Relaxed point defects in Ni2SiGe (Pmn21)

Each is one defect in a periodic cell, named by the atoms that it adds and removes. Nearby atoms may have rearranged, and its site needn't be the most stable one. Unless it was free, the lattice is the bulk crystal's, which may come from another functional.

One interstitial H atom (Ge8HNi16Si8), relaxed in LDA with the lattice free:
33
Lattice="0 -5.2771 -5.6163 0 -5.2618 5.6018 -6.6205 5.2694 0.0072" pbc="T T T"
Ni -3.301 -3.961 -3.857
Ni -6.618 1.301 -3.853
Ge -4.948 -2.299 -3.263
Ge -1.681 -2.26 -3.279
Si -3.304 -5.586 -2.325
Si -6.618 -0.434 -2.343
Si -3.312 -0.317 -2.318
H -6.618 1.494 -2.231
Ni -4.967 -4.046 -1.746
Ni -1.644 -4.018 -1.736
Ni -4.972 1.251 -1.729
Ni -1.657 -6.523 -1.049
Ni -4.959 -1.253 -1.042
Ni -1.654 -1.278 -1.047
Ge -6.618 -2.937 -0.47
Ge -3.318 -2.938 -0.464
Ge -6.618 2.357 -0.351
Si -4.956 -4.897 0.463
Si -1.65 -4.903 0.493
Si -4.966 0.366 0.5
Si -1.66 0.372 0.471
Ni -3.322 -6.45 1.046
Ni -6.618 -1.2 1.066
Ni -3.294 -1.18 1.053
Ni -6.618 4.115 1.09
Ni -3.315 -3.953 1.752
Ni -6.618 1.301 1.787
Ge -4.935 -2.253 2.331
Ge -1.668 -2.291 2.346
Si -6.618 -0.34 3.294
Ni -1.649 -4.038 3.863
Ni -4.962 -1.271 4.562
Ge -3.298 -2.931 5.145
